Relaxed structures: Pmmn Cu3Sn(001) on P21/m ZrTe3(001)

3 cells of Cu3Sn(001) on 3 of ZrTe3(001), with [110] along [1-10]; the film is strained by +3.9% and −3.2% in the plane and −0.1% along its normal. The learned potential PET-MAD placed the film on the substrate, for up to three pairs of terminations. DFT then relaxed up to 6 Å on each side of the interface, with the rest of the substrate held and the rest of the film rigid, and the same atoms of each slab alone.

The interface (54 Cu, 18 Sn, 36 Te and 12 Zr atoms), relaxed in r2SCAN+rVV10:
120
Lattice="3.9717 5.9159 0 -7.9433 5.9159 0 0 0 46.08" pbc="T T F"
Te -2.98 3.787 7.037
Te 0.992 3.787 7.037
Te -6.947 6.913 6.988
Te -2.975 6.913 6.988
Te 0.996 6.913 6.988
Te -2.98 9.703 7.037
Zr -0.992 2.375 8.705
Zr -4.963 8.291 8.705
Zr -0.992 8.291 8.705
Te -4.964 5.337 9.85
Te -0.992 5.337 9.85
Te 2.979 5.337 9.85
Te -2.979 2.366 10.908
Te 0.993 2.366 10.908
Te -2.979 8.283 10.908
Zr -6.95 5.329 12.045
Zr -2.979 5.329 12.045
Zr 0.993 5.329 12.045
Te -4.965 3.914 13.711
Te -0.993 3.914 13.711
Te -4.965 9.83 13.711
Te -0.993 0.789 13.784
Te -4.965 6.705 13.784
Te -0.993 6.705 13.784
Te -2.979 2.373 17.086
Te 0.993 2.372 17.086
Te -2.979 8.288 17.086
Te -2.979 5.163 17.159
Te 0.993 5.163 17.159
Te -2.979 11.079 17.159
Zr -4.965 3.748 18.824
Zr -0.993 3.748 18.824
Zr -4.965 9.664 18.824
Te -0.991 0.796 19.967
Te -4.983 6.708 19.953
Te -0.975 6.714 19.953
Te -2.974 3.742 20.999
Te 0.993 3.749 21.02
Te -2.983 9.668 20.997
Zr -2.982 6.711 22.101
Zr 1.014 6.65 22.155
Zr -6.971 6.774 22.157
Te -4.996 5.242 23.671
Te -0.966 8.179 23.665
Te -1.035 5.238 23.786
Te -4.922 8.184 23.792
Te -1.073 2.262 23.903
Te 3.053 5.243 23.895
Sn 0.969 3.777 26.482
Sn -5.627 5.642 26.481
Sn -0.385 7.816 26.483
Cu -1.662 2.703 26.578
Cu -4.348 10.76 26.574
Cu -3.006 6.731 26.849
Cu -1.036 5.267 27.231
Cu -4.979 8.193 27.229
Cu 0.335 1.294 27.32
Cu -3.522 4.294 27.342
Cu 1.601 6.256 27.324
Cu -2.49 9.168 27.343
Cu -2.986 2.323 28.822
Cu -0.393 3.286 28.753
Cu 2.329 4.265 28.755
Cu -7.001 5.225 28.82
Cu -4.429 6.218 28.814
Cu -1.585 7.244 28.817
Cu -4.993 3.775 29.452
Cu 0.321 5.717 29.471
Cu -6.333 7.748 29.471
Sn -1.02 0.819 29.646
Sn -2.344 4.805 29.684
Sn -3.668 8.658 29.683
Sn 0.964 3.774 31.185
Sn -5.658 5.744 31.188
Sn -0.356 7.721 31.189
Cu -1.671 2.796 31.386
Cu -3.007 6.732 31.441
Cu -4.343 10.669 31.384
Cu 0.274 1.306 32.071
Cu -3.641 4.271 32.071
Cu -1.05 5.25 32.071
Cu 1.654 6.243 32.071
Cu -4.965 8.215 32.071
Cu -2.374 9.194 32.071
Cu -3.035 2.291 33.557
Cu -0.33 3.285 33.557
Cu 2.261 4.263 33.557
Cu -6.949 5.257 33.557
Cu -4.359 6.235 33.557
Cu -1.654 7.229 33.557
Cu -4.993 3.773 34.235
Cu 0.302 5.745 34.235
Cu -6.317 7.717 34.235
Sn -1.021 0.817 34.42
Sn -2.345 4.761 34.42
Sn -3.669 8.705 34.42
Sn 0.966 3.773 35.946
Sn -5.654 5.745 35.946
Sn -0.358 7.717 35.946
Cu -1.683 2.787 36.174
Cu -3.007 6.731 36.174
Cu -4.331 10.675 36.174
Cu 0.226 1.287 36.786
Cu -3.591 4.288 36.784
Cu -1.097 5.231 36.786
Cu 1.704 6.26 36.784
Cu -4.915 8.232 36.784
Cu -2.421 9.175 36.786
Cu -3.034 2.279 38.301
Cu -0.331 3.294 38.304
Cu 2.261 4.251 38.301
Cu -6.951 5.266 38.304
Cu -4.358 6.223 38.301
Cu -1.655 7.238 38.304
Cu -4.99 3.772 38.776
Cu 0.306 5.744 38.776
Cu -6.313 7.716 38.776
Sn -1.022 0.818 39.231
Sn -2.346 4.762 39.231
Sn -3.669 8.706 39.231

The strained slab of Pmmn Cu3Sn(001) alone (54 Cu and 18 Sn atoms), relaxed in r2SCAN+rVV10:
72
Lattice="3.9717 5.9159 0 -7.9433 5.9159 0 0 0 25.92" pbc="T T F"
Sn 0.96 3.782 6.426
Sn -5.659 5.753 6.424
Sn -0.363 7.726 6.424
Cu -1.687 2.795 7.018
Cu -3.011 6.739 7.019
Cu -4.336 10.684 7.018
Cu 0.343 1.338 7.479
Cu -3.716 4.254 7.479
Cu -0.982 5.282 7.479
Cu 1.578 6.225 7.479
Cu -5.04 8.197 7.479
Cu -2.307 9.225 7.479
Cu -0.255 3.329 8.944
Cu 2.175 4.234 8.944
Cu -6.874 5.3 8.944
Cu -4.446 6.206 8.943
Cu -1.577 7.273 8.943
Cu 0.852 8.179 8.944
Cu -4.997 3.782 9.676
Cu 0.298 5.754 9.677
Cu -6.321 7.726 9.678
Sn -1.026 0.824 9.762
Sn -2.35 4.769 9.763
Sn -3.673 8.711 9.762
Sn 0.96 3.782 11.36
Sn -5.659 5.753 11.36
Sn -0.364 7.726 11.36
Cu -1.688 2.796 11.511
Cu -3.012 6.74 11.513
Cu -4.336 10.684 11.511
Cu 0.269 1.313 12.198
Cu -3.646 4.278 12.198
Cu -1.054 5.257 12.198
Cu 1.65 6.25 12.198
Cu -4.97 8.222 12.198
Cu -2.378 9.201 12.198
Cu -3.039 2.299 13.684
Cu -0.335 3.292 13.684
Cu 2.256 4.271 13.684
Cu -6.954 5.264 13.684
Cu -4.363 6.242 13.684
Cu -1.659 7.236 13.684
Cu -4.998 3.78 14.362
Cu 0.298 5.752 14.362
Cu -6.322 7.724 14.362
Sn -1.026 0.824 14.548
Sn -2.349 4.768 14.548
Sn -3.673 8.712 14.548
Sn 0.961 3.78 16.073
Sn -5.658 5.752 16.073
Sn -0.363 7.724 16.073
Cu -1.688 2.795 16.302
Cu -3.011 6.738 16.302
Cu -4.335 10.682 16.302
Cu 0.222 1.294 16.913
Cu -3.596 4.295 16.911
Cu -1.102 5.238 16.913
Cu 1.7 6.267 16.911
Cu -4.92 8.239 16.911
Cu -2.426 9.182 16.913
Cu -3.039 2.287 18.428
Cu -0.336 3.301 18.432
Cu 2.257 4.258 18.428
Cu -6.955 5.273 18.432
Cu -4.363 6.231 18.428
Cu -1.66 7.245 18.432
Cu -4.994 3.779 18.903
Cu 0.301 5.751 18.903
Cu -6.318 7.723 18.903
Sn -1.026 0.825 19.358
Sn -2.35 4.769 19.358
Sn -3.674 8.713 19.358
